Relaxed structures from a DFT study of HBr adsorbed on bare Cu(100)

They can include metastable forms and reference structures, such as a clean host or a free molecule. Learned potentials proposed many of the starting structures, and made any amorphous part.

A slab (BrCu64H), relaxed in r2SCAN+rVV10 with the first 32 atoms held:
66
Lattice="10.07 0 0 0 10.07 0 0 0 22" pbc="T T F"
Cu 1.259 1.259 5
Cu 3.776 1.259 5
Cu 6.294 1.259 5
Cu 8.811 1.259 5
Cu 1.259 3.776 5
Cu 3.776 3.776 5
Cu 6.294 3.776 5
Cu 8.811 3.776 5
Cu 1.259 6.294 5
Cu 3.776 6.294 5
Cu 6.294 6.294 5
Cu 8.811 6.294 5
Cu 1.259 8.811 5
Cu 3.776 8.811 5
Cu 6.294 8.811 5
Cu 8.811 8.811 5
Cu 0 0 6.78
Cu 2.518 0 6.78
Cu 5.035 0 6.78
Cu 7.553 0 6.78
Cu 0 2.518 6.78
Cu 2.518 2.518 6.78
Cu 5.035 2.518 6.78
Cu 7.553 2.518 6.78
Cu 0 5.035 6.78
Cu 2.518 5.035 6.78
Cu 5.035 5.035 6.78
Cu 7.553 5.035 6.78
Cu 0 7.553 6.78
Cu 2.518 7.553 6.78
Cu 5.035 7.553 6.78
Cu 7.553 7.553 6.78
Cu 3.776 3.773 8.545
Cu 1.267 1.247 8.584
Cu 3.776 1.244 8.581
Cu 6.286 1.247 8.584
Cu 8.812 1.266 8.564
Cu 1.264 3.791 8.578
Cu 6.289 3.791 8.578
Cu 8.812 3.773 8.575
Cu 1.283 6.296 8.598
Cu 3.776 6.313 8.565
Cu 6.27 6.296 8.598
Cu 8.812 6.288 8.557
Cu 1.271 8.808 8.58
Cu 3.776 8.811 8.565
Cu 6.282 8.808 8.58
Cu 8.812 8.811 8.559
Cu 0.002 2.518 10.308
Cu 2.514 2.52 10.29
Cu 5.039 2.52 10.29
Cu 7.551 2.518 10.308
Cu 0.003 5.037 10.304
Cu 7.55 5.037 10.304
Cu 7.572 7.548 10.296
Cu 10.051 7.548 10.296
Cu 7.571 10.069 10.297
Cu 10.052 10.069 10.297
Cu 2.48 0.032 10.362
Cu 5.073 0.032 10.362
Cu 2.534 5.02 10.367
Cu 5.019 5.02 10.367
Cu 2.478 7.542 10.362
Cu 5.075 7.542 10.361
H 3.776 5.16 11.423
Br 3.776 8.817 12.172

A slab (BrCu64H), relaxed in r2SCAN+rVV10 with the first 32 atoms held:
66
Lattice="10.07 0 0 0 10.07 0 0 0 22" pbc="T T F"
Cu 1.259 1.259 5
Cu 3.776 1.259 5
Cu 6.294 1.259 5
Cu 8.811 1.259 5
Cu 1.259 3.776 5
Cu 3.776 3.776 5
Cu 6.294 3.776 5
Cu 8.811 3.776 5
Cu 1.259 6.294 5
Cu 3.776 6.294 5
Cu 6.294 6.294 5
Cu 8.811 6.294 5
Cu 1.259 8.811 5
Cu 3.776 8.811 5
Cu 6.294 8.811 5
Cu 8.811 8.811 5
Cu 0 0 6.78
Cu 2.518 0 6.78
Cu 5.035 0 6.78
Cu 7.553 0 6.78
Cu 0 2.518 6.78
Cu 2.518 2.518 6.78
Cu 5.035 2.518 6.78
Cu 7.553 2.518 6.78
Cu 0 5.035 6.78
Cu 2.518 5.035 6.78
Cu 5.035 5.035 6.78
Cu 7.553 5.035 6.78
Cu 0 7.553 6.78
Cu 2.518 7.553 6.78
Cu 5.035 7.553 6.78
Cu 7.553 7.553 6.78
Cu 8.815 6.294 8.544
Cu 1.252 1.259 8.564
Cu 3.777 1.259 8.558
Cu 6.3 1.259 8.557
Cu 8.815 1.259 8.574
Cu 1.271 3.785 8.584
Cu 3.78 3.788 8.581
Cu 6.292 3.8 8.598
Cu 8.797 3.782 8.578
Cu 1.274 6.294 8.581
Cu 3.778 6.294 8.565
Cu 6.275 6.294 8.566
Cu 1.271 8.803 8.584
Cu 3.781 8.799 8.581
Cu 6.293 8.788 8.598
Cu 8.797 8.806 8.578
Cu 2.52 0.018 10.297
Cu 5.04 0.019 10.296
Cu 0 2.52 10.308
Cu 2.519 2.499 10.297
Cu 5.04 2.498 10.297
Cu 7.551 2.521 10.304
Cu 10.068 5.032 10.289
Cu 10.069 7.556 10.29
Cu 0 10.069 10.308
Cu 7.552 10.068 10.304
Cu 2.486 4.998 10.36
Cu 5.047 4.996 10.364
Cu 7.569 5.052 10.366
Cu 7.569 7.537 10.366
Cu 2.487 7.59 10.36
Cu 5.047 7.592 10.364
H 7.434 6.294 11.422
Br 3.775 6.294 12.174

A slab (BrCu64H), relaxed in r2SCAN+rVV10 with the first 32 atoms held:
66
Lattice="10.07 0 0 0 10.07 0 0 0 22" pbc="T T F"
Cu 1.259 1.259 5
Cu 3.776 1.259 5
Cu 6.294 1.259 5
Cu 8.811 1.259 5
Cu 1.259 3.776 5
Cu 3.776 3.776 5
Cu 6.294 3.776 5
Cu 8.811 3.776 5
Cu 1.259 6.294 5
Cu 3.776 6.294 5
Cu 6.294 6.294 5
Cu 8.811 6.294 5
Cu 1.259 8.811 5
Cu 3.776 8.811 5
Cu 6.294 8.811 5
Cu 8.811 8.811 5
Cu 0 0 6.78
Cu 2.518 0 6.78
Cu 5.035 0 6.78
Cu 7.553 0 6.78
Cu 0 2.518 6.78
Cu 2.518 2.518 6.78
Cu 5.035 2.518 6.78
Cu 7.553 2.518 6.78
Cu 0 5.035 6.78
Cu 2.518 5.035 6.78
Cu 5.035 5.035 6.78
Cu 7.553 5.035 6.78
Cu 0 7.553 6.78
Cu 2.518 7.553 6.78
Cu 5.035 7.553 6.78
Cu 7.553 7.553 6.78
Cu 8.816 8.812 8.544
Cu 3.78 1.247 8.58
Cu 6.293 1.235 8.599
Cu 1.272 1.25 8.584
Cu 8.798 1.254 8.578
Cu 1.252 3.776 8.563
Cu 3.777 3.776 8.559
Cu 6.301 3.776 8.557
Cu 8.815 3.776 8.575
Cu 1.272 6.303 8.584
Cu 3.78 6.306 8.58
Cu 6.293 6.318 8.599
Cu 8.798 6.299 8.578
Cu 1.274 8.812 8.581
Cu 3.777 8.812 8.564
Cu 6.275 8.812 8.566
Cu 10.068 0.004 10.29
Cu 0.001 2.516 10.308
Cu 2.52 2.536 10.297
Cu 5.041 2.537 10.296
Cu 7.552 2.515 10.304
Cu 0.001 5.037 10.308
Cu 2.52 5.017 10.297
Cu 5.041 5.016 10.296
Cu 7.552 5.038 10.304
Cu 10.068 7.549 10.29
Cu 2.487 0.038 10.362
Cu 5.047 0.039 10.362
Cu 2.487 7.515 10.362
Cu 5.047 7.514 10.362
Cu 7.568 7.569 10.366
Cu 7.568 10.054 10.366
H 7.461 8.812 11.425
Br 3.767 8.812 12.173

A slab (BrCu64H), relaxed in r2SCAN+rVV10 with the first 32 atoms held:
66
Lattice="10.07 0 0 0 10.07 0 0 0 22" pbc="T T F"
Cu 1.259 1.259 5
Cu 3.776 1.259 5
Cu 6.294 1.259 5
Cu 8.811 1.259 5
Cu 1.259 3.776 5
Cu 3.776 3.776 5
Cu 6.294 3.776 5
Cu 8.811 3.776 5
Cu 1.259 6.294 5
Cu 3.776 6.294 5
Cu 6.294 6.294 5
Cu 8.811 6.294 5
Cu 1.259 8.811 5
Cu 3.776 8.811 5
Cu 6.294 8.811 5
Cu 8.811 8.811 5
Cu 0 0 6.78
Cu 2.518 0 6.78
Cu 5.035 0 6.78
Cu 7.553 0 6.78
Cu 0 2.518 6.78
Cu 2.518 2.518 6.78
Cu 5.035 2.518 6.78
Cu 7.553 2.518 6.78
Cu 0 5.035 6.78
Cu 2.518 5.035 6.78
Cu 5.035 5.035 6.78
Cu 7.553 5.035 6.78
Cu 0 7.553 6.78
Cu 2.518 7.553 6.78
Cu 5.035 7.553 6.78
Cu 7.553 7.553 6.78
Cu 1.259 3.78 8.544
Cu 1.259 1.24 8.566
Cu 3.753 1.257 8.599
Cu 6.294 1.265 8.556
Cu 8.836 1.257 8.599
Cu 3.771 3.762 8.578
Cu 6.294 3.78 8.574
Cu 8.817 3.762 8.578
Cu 1.26 6.31 8.581
Cu 3.768 6.306 8.584
Cu 6.294 6.287 8.564
Cu 8.82 6.306 8.584
Cu 1.259 8.812 8.565
Cu 3.765 8.815 8.581
Cu 6.294 8.812 8.559
Cu 8.824 8.815 8.58
Cu 5.054 0.005 10.297
Cu 7.534 0.005 10.297
Cu 5.033 2.516 10.304
Cu 7.556 2.516 10.304
Cu 2.522 5.034 10.29
Cu 5.034 5.035 10.308
Cu 7.555 5.035 10.308
Cu 10.067 5.034 10.29
Cu 5.054 7.554 10.297
Cu 7.535 7.554 10.297
Cu 2.557 0.011 10.363
Cu 10.031 0.011 10.362
Cu 0.017 2.533 10.367
Cu 2.502 2.533 10.367
Cu 2.555 7.522 10.363
Cu 10.034 7.522 10.363
H 1.26 2.412 11.425
Br 1.259 8.805 12.175

A slab (BrCu64H), relaxed in r2SCAN+rVV10 with the first 32 atoms held:
66
Lattice="10.07 0 0 0 10.07 0 0 0 22" pbc="T T F"
Cu 1.259 1.259 5
Cu 3.776 1.259 5
Cu 6.294 1.259 5
Cu 8.811 1.259 5
Cu 1.259 3.776 5
Cu 3.776 3.776 5
Cu 6.294 3.776 5
Cu 8.811 3.776 5
Cu 1.259 6.294 5
Cu 3.776 6.294 5
Cu 6.294 6.294 5
Cu 8.811 6.294 5
Cu 1.259 8.811 5
Cu 3.776 8.811 5
Cu 6.294 8.811 5
Cu 8.811 8.811 5
Cu 0 0 6.78
Cu 2.518 0 6.78
Cu 5.035 0 6.78
Cu 7.553 0 6.78
Cu 0 2.518 6.78
Cu 2.518 2.518 6.78
Cu 5.035 2.518 6.78
Cu 7.553 2.518 6.78
Cu 0 5.035 6.78
Cu 2.518 5.035 6.78
Cu 5.035 5.035 6.78
Cu 7.553 5.035 6.78
Cu 0 7.553 6.78
Cu 2.518 7.553 6.78
Cu 5.035 7.553 6.78
Cu 7.553 7.553 6.78
Cu 1.256 6.294 8.544
Cu 1.256 1.259 8.574
Cu 3.77 1.259 8.557
Cu 6.294 1.259 8.558
Cu 8.819 1.259 8.564
Cu 1.274 3.782 8.578
Cu 3.778 3.8 8.599
Cu 6.291 3.788 8.58
Cu 8.799 3.785 8.584
Cu 3.796 6.294 8.566
Cu 6.293 6.294 8.564
Cu 8.796 6.294 8.581
Cu 1.274 8.806 8.578
Cu 3.778 8.788 8.599
Cu 6.291 8.8 8.58
Cu 8.799 8.803 8.584
Cu 5.03 0.019 10.297
Cu 7.551 0.019 10.297
Cu 0.001 2.52 10.308
Cu 2.519 2.521 10.304
Cu 5.03 2.498 10.297
Cu 7.551 2.499 10.297
Cu 0.003 5.032 10.289
Cu 0.002 7.556 10.289
Cu 0.001 10.068 10.308
Cu 2.519 10.068 10.304
Cu 5.024 4.996 10.361
Cu 7.584 4.998 10.362
Cu 2.502 5.052 10.367
Cu 2.502 7.536 10.367
Cu 5.024 7.592 10.362
Cu 7.584 7.59 10.362
H 2.631 6.294 11.427
Br 6.301 6.294 12.173

A slab (BrCu64H), relaxed in r2SCAN+rVV10 with the first 32 atoms held:
66
Lattice="10.07 0 0 0 10.07 0 0 0 22" pbc="T T F"
Cu 1.259 1.259 5
Cu 3.776 1.259 5
Cu 6.294 1.259 5
Cu 8.811 1.259 5
Cu 1.259 3.776 5
Cu 3.776 3.776 5
Cu 6.294 3.776 5
Cu 8.811 3.776 5
Cu 1.259 6.294 5
Cu 3.776 6.294 5
Cu 6.294 6.294 5
Cu 8.811 6.294 5
Cu 1.259 8.811 5
Cu 3.776 8.811 5
Cu 6.294 8.811 5
Cu 8.811 8.811 5
Cu 0 0 6.78
Cu 2.518 0 6.78
Cu 5.035 0 6.78
Cu 7.553 0 6.78
Cu 0 2.518 6.78
Cu 2.518 2.518 6.78
Cu 5.035 2.518 6.78
Cu 7.553 2.518 6.78
Cu 0 5.035 6.78
Cu 2.518 5.035 6.78
Cu 5.035 5.035 6.78
Cu 7.553 5.035 6.78
Cu 0 7.553 6.78
Cu 2.518 7.553 6.78
Cu 5.035 7.553 6.78
Cu 7.553 7.553 6.78
Cu 3.776 1.259 8.509
Cu 1.249 1.259 8.56
Cu 6.304 1.259 8.56
Cu 8.812 1.259 8.575
Cu 1.283 3.777 8.603
Cu 3.776 3.793 8.58
Cu 6.27 3.776 8.603
Cu 8.812 3.771 8.561
Cu 1.269 6.294 8.58
Cu 3.776 6.294 8.562
Cu 6.283 6.294 8.58
Cu 8.811 6.294 8.565
Cu 1.282 8.811 8.603
Cu 3.776 8.795 8.58
Cu 6.27 8.811 8.603
Cu 8.811 8.817 8.561
Cu 0.004 0.001 10.307
Cu 2.531 0.032 10.331
Cu 5.022 0.031 10.331
Cu 7.549 0.001 10.307
Cu 0.004 2.517 10.307
Cu 2.532 2.486 10.331
Cu 5.021 2.486 10.331
Cu 7.549 2.517 10.307
Cu 7.571 5.036 10.3
Cu 10.052 5.036 10.3
Cu 7.57 7.552 10.3
Cu 10.052 7.552 10.3
Cu 2.484 5.002 10.362
Cu 5.069 5.001 10.362
Cu 2.483 7.587 10.362
Cu 5.069 7.586 10.362
H 3.776 1.262 10.969
Br 3.775 6.293 12.168

A slab (BrCu64H), relaxed in r2SCAN+rVV10 with the first 32 atoms held:
66
Lattice="10.07 0 0 0 10.07 0 0 0 22" pbc="T T F"
Cu 1.259 1.259 5
Cu 3.776 1.259 5
Cu 6.294 1.259 5
Cu 8.811 1.259 5
Cu 1.259 3.776 5
Cu 3.776 3.776 5
Cu 6.294 3.776 5
Cu 8.811 3.776 5
Cu 1.259 6.294 5
Cu 3.776 6.294 5
Cu 6.294 6.294 5
Cu 8.811 6.294 5
Cu 1.259 8.811 5
Cu 3.776 8.811 5
Cu 6.294 8.811 5
Cu 8.811 8.811 5
Cu 0 0 6.78
Cu 2.518 0 6.78
Cu 5.035 0 6.78
Cu 7.553 0 6.78
Cu 0 2.518 6.78
Cu 2.518 2.518 6.78
Cu 5.035 2.518 6.78
Cu 7.553 2.518 6.78
Cu 0 5.035 6.78
Cu 2.518 5.035 6.78
Cu 5.035 5.035 6.78
Cu 7.553 5.035 6.78
Cu 0 7.553 6.78
Cu 2.518 7.553 6.78
Cu 5.035 7.553 6.78
Cu 7.553 7.553 6.78
Cu 6.294 3.776 8.509
Cu 6.294 1.243 8.58
Cu 1.259 1.265 8.561
Cu 3.8 1.259 8.603
Cu 8.787 1.259 8.603
Cu 1.259 3.777 8.575
Cu 3.766 3.776 8.56
Cu 8.821 3.776 8.56
Cu 1.259 6.288 8.56
Cu 3.8 6.294 8.603
Cu 6.294 6.31 8.579
Cu 8.788 6.294 8.603
Cu 1.259 8.812 8.564
Cu 3.787 8.812 8.581
Cu 6.294 8.812 8.562
Cu 8.801 8.812 8.581
Cu 0.018 0 10.3
Cu 2.499 0 10.3
Cu 2.521 2.519 10.307
Cu 5.049 2.55 10.332
Cu 7.538 2.55 10.332
Cu 10.066 2.519 10.307
Cu 2.521 5.035 10.307
Cu 5.049 5.003 10.331
Cu 7.539 5.003 10.331
Cu 10.067 5.035 10.307
Cu 0.018 7.554 10.3
Cu 2.5 7.554 10.3
Cu 5.001 0.034 10.362
Cu 7.586 0.033 10.362
Cu 5.001 7.519 10.362
Cu 7.587 7.519 10.362
H 6.294 3.777 10.985
Br 6.293 8.81 12.168

A slab (BrCu64H), relaxed in r2SCAN+rVV10 with the first 32 atoms held:
66
Lattice="10.07 0 0 0 10.07 0 0 0 22" pbc="T T F"
Cu 1.259 1.259 5
Cu 3.776 1.259 5
Cu 6.294 1.259 5
Cu 8.811 1.259 5
Cu 1.259 3.776 5
Cu 3.776 3.776 5
Cu 6.294 3.776 5
Cu 8.811 3.776 5
Cu 1.259 6.294 5
Cu 3.776 6.294 5
Cu 6.294 6.294 5
Cu 8.811 6.294 5
Cu 1.259 8.811 5
Cu 3.776 8.811 5
Cu 6.294 8.811 5
Cu 8.811 8.811 5
Cu 0 0 6.78
Cu 2.518 0 6.78
Cu 5.035 0 6.78
Cu 7.553 0 6.78
Cu 0 2.518 6.78
Cu 2.518 2.518 6.78
Cu 5.035 2.518 6.78
Cu 7.553 2.518 6.78
Cu 0 5.035 6.78
Cu 2.518 5.035 6.78
Cu 5.035 5.035 6.78
Cu 7.553 5.035 6.78
Cu 0 7.553 6.78
Cu 2.518 7.553 6.78
Cu 5.035 7.553 6.78
Cu 7.553 7.553 6.78
Cu 1.259 1.259 8.576
Cu 3.775 1.26 8.574
Cu 6.294 1.259 8.574
Cu 8.813 1.26 8.575
Cu 1.258 3.776 8.575
Cu 3.775 3.776 8.575
Cu 6.294 3.776 8.575
Cu 8.813 3.775 8.575
Cu 1.259 6.293 8.574
Cu 3.778 6.295 8.58
Cu 6.293 6.296 8.584
Cu 8.812 6.294 8.577
Cu 1.259 8.813 8.574
Cu 3.778 8.81 8.579
Cu 6.293 8.81 8.581
Cu 8.811 8.812 8.577
Cu 0 0 10.313
Cu 2.518 0 10.312
Cu 5.034 0.007 10.311
Cu 7.554 0.005 10.31
Cu 0 2.518 10.314
Cu 2.518 2.518 10.313
Cu 5.035 2.516 10.312
Cu 7.552 2.517 10.313
Cu 0.001 5.035 10.312
Cu 2.516 5.035 10.311
Cu 5.032 5.025 10.311
Cu 7.556 5.029 10.31
Cu 0.004 7.553 10.313
Cu 2.512 7.553 10.312
Cu 5.027 7.558 10.326
Cu 7.564 7.556 10.316
Br 6.128 6.652 13.093
H 5.933 7.071 14.456

A slab (BrCu64H), relaxed in r2SCAN+rVV10 with the first 32 atoms held:
66
Lattice="10.07 0 0 0 10.07 0 0 0 22" pbc="T T F"
Cu 1.259 1.259 5
Cu 3.776 1.259 5
Cu 6.294 1.259 5
Cu 8.811 1.259 5
Cu 1.259 3.776 5
Cu 3.776 3.776 5
Cu 6.294 3.776 5
Cu 8.811 3.776 5
Cu 1.259 6.294 5
Cu 3.776 6.294 5
Cu 6.294 6.294 5
Cu 8.811 6.294 5
Cu 1.259 8.811 5
Cu 3.776 8.811 5
Cu 6.294 8.811 5
Cu 8.811 8.811 5
Cu 0 0 6.78
Cu 2.518 0 6.78
Cu 5.035 0 6.78
Cu 7.553 0 6.78
Cu 0 2.518 6.78
Cu 2.518 2.518 6.78
Cu 5.035 2.518 6.78
Cu 7.553 2.518 6.78
Cu 0 5.035 6.78
Cu 2.518 5.035 6.78
Cu 5.035 5.035 6.78
Cu 7.553 5.035 6.78
Cu 0 7.553 6.78
Cu 2.518 7.553 6.78
Cu 5.035 7.553 6.78
Cu 7.553 7.553 6.78
Cu 1.256 8.812 8.544
Cu 3.778 1.235 8.598
Cu 6.29 1.247 8.58
Cu 1.274 1.253 8.578
Cu 8.799 1.251 8.584
Cu 1.256 3.776 8.575
Cu 3.77 3.776 8.557
Cu 6.294 3.776 8.558
Cu 8.819 3.776 8.564
Cu 1.274 6.3 8.578
Cu 3.778 6.318 8.598
Cu 6.29 6.306 8.58
Cu 8.799 6.302 8.584
Cu 3.796 8.812 8.566
Cu 6.293 8.812 8.565
Cu 8.796 8.812 8.581
Cu 0.002 0.004 10.289
Cu 0.001 2.516 10.308
Cu 2.519 2.515 10.304
Cu 5.03 2.537 10.297
Cu 7.551 2.536 10.297
Cu 0.001 5.037 10.308
Cu 2.519 5.038 10.304
Cu 5.03 5.016 10.297
Cu 7.551 5.017 10.297
Cu 0.002 7.549 10.289
Cu 5.024 0.04 10.362
Cu 7.585 0.038 10.361
Cu 5.024 7.513 10.361
Cu 7.585 7.515 10.361
Cu 2.502 7.569 10.367
Cu 2.502 10.053 10.367
H 2.635 8.812 11.425
Br 6.298 8.811 12.174

A slab (BrCu64H), relaxed in r2SCAN+rVV10 with the first 32 atoms held:
66
Lattice="10.07 0 0 0 10.07 0 0 0 22" pbc="T T F"
Cu 1.259 1.259 5
Cu 3.776 1.259 5
Cu 6.294 1.259 5
Cu 8.811 1.259 5
Cu 1.259 3.776 5
Cu 3.776 3.776 5
Cu 6.294 3.776 5
Cu 8.811 3.776 5
Cu 1.259 6.294 5
Cu 3.776 6.294 5
Cu 6.294 6.294 5
Cu 8.811 6.294 5
Cu 1.259 8.811 5
Cu 3.776 8.811 5
Cu 6.294 8.811 5
Cu 8.811 8.811 5
Cu 0 0 6.78
Cu 2.518 0 6.78
Cu 5.035 0 6.78
Cu 7.553 0 6.78
Cu 0 2.518 6.78
Cu 2.518 2.518 6.78
Cu 5.035 2.518 6.78
Cu 7.553 2.518 6.78
Cu 0 5.035 6.78
Cu 2.518 5.035 6.78
Cu 5.035 5.035 6.78
Cu 7.553 5.035 6.78
Cu 0 7.553 6.78
Cu 2.518 7.553 6.78
Cu 5.035 7.553 6.78
Cu 7.553 7.553 6.78
Cu 1.26 3.776 8.51
Cu 1.26 1.249 8.56
Cu 3.777 1.282 8.602
Cu 6.295 1.269 8.58
Cu 8.812 1.283 8.603
Cu 3.793 3.776 8.58
Cu 6.295 3.776 8.562
Cu 8.796 3.776 8.58
Cu 1.26 6.304 8.56
Cu 3.777 6.271 8.602
Cu 6.295 6.284 8.58
Cu 8.812 6.27 8.603
Cu 1.259 8.811 8.575
Cu 3.771 8.812 8.561
Cu 6.294 8.812 8.564
Cu 8.818 8.812 8.561
Cu 0.001 0.004 10.307
Cu 2.518 0.004 10.307
Cu 0.034 2.531 10.331
Cu 2.488 2.532 10.332
Cu 0.034 5.022 10.331
Cu 2.487 5.021 10.332
Cu 0.001 7.549 10.307
Cu 2.517 7.549 10.307
Cu 5.036 7.571 10.3
Cu 7.553 7.571 10.3
Cu 5.037 10.052 10.3
Cu 7.553 10.052 10.299
Cu 5.003 2.484 10.361
Cu 7.587 2.483 10.363
Cu 5.002 5.069 10.361
Cu 7.587 5.071 10.362
H 1.26 3.776 10.982
Br 6.303 3.777 12.17

A slab (BrCu64H), relaxed in rev-vdW-DF2 with the first 32 atoms held:
66
Lattice="10.204 0 0 0 10.204 0 0 0 22.2926" pbc="T T F"
Cu 1.276 1.276 5.067
Cu 3.826 1.276 5.067
Cu 6.378 1.276 5.067
Cu 8.928 1.276 5.067
Cu 1.276 3.826 5.067
Cu 3.826 3.826 5.067
Cu 6.378 3.826 5.067
Cu 8.928 3.826 5.067
Cu 1.276 6.378 5.067
Cu 3.826 6.378 5.067
Cu 6.378 6.378 5.067
Cu 8.928 6.378 5.067
Cu 1.276 8.928 5.067
Cu 3.826 8.928 5.067
Cu 6.378 8.928 5.067
Cu 8.928 8.928 5.067
Cu 0 0 6.87
Cu 2.551 0 6.87
Cu 5.102 0 6.87
Cu 7.653 0 6.87
Cu 0 2.551 6.87
Cu 2.551 2.551 6.87
Cu 5.102 2.551 6.87
Cu 7.653 2.551 6.87
Cu 0 5.102 6.87
Cu 2.551 5.102 6.87
Cu 5.102 5.102 6.87
Cu 7.653 5.102 6.87
Cu 0 7.653 6.87
Cu 2.551 7.653 6.87
Cu 5.102 7.653 6.87
Cu 7.653 7.653 6.87
Cu 1.29 1.271 8.688
Cu 3.827 1.252 8.71
Cu 6.375 1.266 8.688
Cu 8.918 1.268 8.693
Cu 1.273 3.827 8.684
Cu 3.821 3.827 8.667
Cu 6.378 3.827 8.669
Cu 8.936 3.827 8.674
Cu 1.29 6.383 8.688
Cu 3.827 6.402 8.71
Cu 6.375 6.388 8.688
Cu 8.917 6.385 8.693
Cu 1.272 8.929 8.653
Cu 3.845 8.929 8.676
Cu 6.378 8.929 8.673
Cu 8.914 8.929 8.69
Cu 0.001 0.004 10.424
Cu 0.001 2.55 10.443
Cu 2.552 2.548 10.439
Cu 5.098 2.569 10.431
Cu 7.652 2.569 10.432
Cu 0.001 5.104 10.443
Cu 2.552 5.106 10.439
Cu 5.098 5.084 10.431
Cu 7.652 5.085 10.432
Cu 0.001 7.65 10.424
Cu 5.093 0.039 10.487
Cu 7.685 0.038 10.487
Cu 5.093 7.615 10.487
Cu 7.685 7.615 10.487
Cu 2.535 7.668 10.501
Cu 2.535 10.19 10.501
H 2.619 8.929 11.561
Br 6.381 8.928 12.32

A slab (BrCu64H), relaxed in vdW-DF2 with the first 32 atoms held:
66
Lattice="10.6168 0 0 0 10.6168 0 0 0 23.1946" pbc="T T F"
Cu 1.327 1.327 5.271
Cu 3.981 1.327 5.271
Cu 6.636 1.327 5.271
Cu 9.289 1.327 5.271
Cu 1.327 3.981 5.271
Cu 3.981 3.981 5.271
Cu 6.636 3.981 5.271
Cu 9.289 3.981 5.271
Cu 1.327 6.636 5.271
Cu 3.981 6.636 5.271
Cu 6.636 6.636 5.271
Cu 9.289 6.636 5.271
Cu 1.327 9.289 5.271
Cu 3.981 9.289 5.271
Cu 6.636 9.289 5.271
Cu 9.289 9.289 5.271
Cu 0 0 7.148
Cu 2.655 0 7.148
Cu 5.308 0 7.148
Cu 7.963 0 7.148
Cu 0 2.655 7.148
Cu 2.655 2.655 7.148
Cu 5.308 2.655 7.148
Cu 7.963 2.655 7.148
Cu 0 5.308 7.148
Cu 2.655 5.308 7.148
Cu 5.308 5.308 7.148
Cu 7.963 5.308 7.148
Cu 0 7.963 7.148
Cu 2.655 7.963 7.148
Cu 5.308 7.963 7.148
Cu 7.963 7.963 7.148
Cu 1.327 1.327 9.034
Cu 3.981 1.327 9.034
Cu 6.636 1.327 9.033
Cu 9.29 1.327 9.034
Cu 1.327 3.981 9.034
Cu 3.981 3.981 9.034
Cu 6.636 3.981 9.034
Cu 9.291 3.981 9.034
Cu 1.327 6.636 9.034
Cu 3.98 6.636 9.033
Cu 6.636 6.636 9.036
Cu 9.291 6.636 9.034
Cu 1.327 9.29 9.034
Cu 3.981 9.291 9.033
Cu 6.636 9.291 9.033
Cu 9.291 9.291 9.034
Cu 0 0 10.856
Cu 2.654 0 10.856
Cu 5.309 0.001 10.855
Cu 7.963 0.001 10.855
Cu 0 2.654 10.856
Cu 2.655 2.654 10.856
Cu 5.309 2.654 10.856
Cu 7.963 2.653 10.856
Cu 0.002 5.308 10.856
Cu 2.653 5.308 10.856
Cu 5.306 5.306 10.852
Cu 7.966 5.306 10.852
Cu 0.001 7.963 10.856
Cu 2.654 7.963 10.856
Cu 5.306 7.966 10.851
Cu 7.966 7.966 10.851
Br 6.667 6.597 14.093
H 6.681 6.566 15.539

A slab (BrCu64H), relaxed in rev-vdW-DF2 with the first 32 atoms held:
66
Lattice="10.204 0 0 0 10.204 0 0 0 22.2926" pbc="T T F"
Cu 1.276 1.276 5.067
Cu 3.826 1.276 5.067
Cu 6.378 1.276 5.067
Cu 8.928 1.276 5.067
Cu 1.276 3.826 5.067
Cu 3.826 3.826 5.067
Cu 6.378 3.826 5.067
Cu 8.928 3.826 5.067
Cu 1.276 6.378 5.067
Cu 3.826 6.378 5.067
Cu 6.378 6.378 5.067
Cu 8.928 6.378 5.067
Cu 1.276 8.928 5.067
Cu 3.826 8.928 5.067
Cu 6.378 8.928 5.067
Cu 8.928 8.928 5.067
Cu 0 0 6.87
Cu 2.551 0 6.87
Cu 5.102 0 6.87
Cu 7.653 0 6.87
Cu 0 2.551 6.87
Cu 2.551 2.551 6.87
Cu 5.102 2.551 6.87
Cu 7.653 2.551 6.87
Cu 0 5.102 6.87
Cu 2.551 5.102 6.87
Cu 5.102 5.102 6.87
Cu 7.653 5.102 6.87
Cu 0 7.653 6.87
Cu 2.551 7.653 6.87
Cu 5.102 7.653 6.87
Cu 7.653 7.653 6.87
Cu 3.827 1.276 8.617
Cu 1.266 1.276 8.671
Cu 6.388 1.276 8.671
Cu 8.929 1.276 8.685
Cu 1.299 3.826 8.714
Cu 3.827 3.843 8.691
Cu 6.354 3.826 8.714
Cu 8.929 3.821 8.672
Cu 1.286 6.378 8.691
Cu 3.827 6.378 8.674
Cu 6.367 6.378 8.691
Cu 8.928 6.378 8.675
Cu 1.299 8.929 8.714
Cu 3.826 8.913 8.691
Cu 6.354 8.929 8.714
Cu 8.928 8.934 8.672
Cu 0.004 0.001 10.443
Cu 7.649 0.001 10.443
Cu 0.004 2.55 10.443
Cu 7.649 2.55 10.443
Cu 7.67 5.103 10.435
Cu 10.187 5.103 10.435
Cu 7.67 7.653 10.435
Cu 10.187 7.653 10.435
Cu 2.565 0.032 10.466
Cu 5.088 0.032 10.466
Cu 2.566 2.519 10.466
Cu 5.088 2.519 10.466
Cu 2.517 5.068 10.493
Cu 5.136 5.068 10.493
Cu 2.517 7.688 10.492
Cu 5.136 7.688 10.493
H 3.826 1.278 11.107
Br 3.825 6.377 12.318
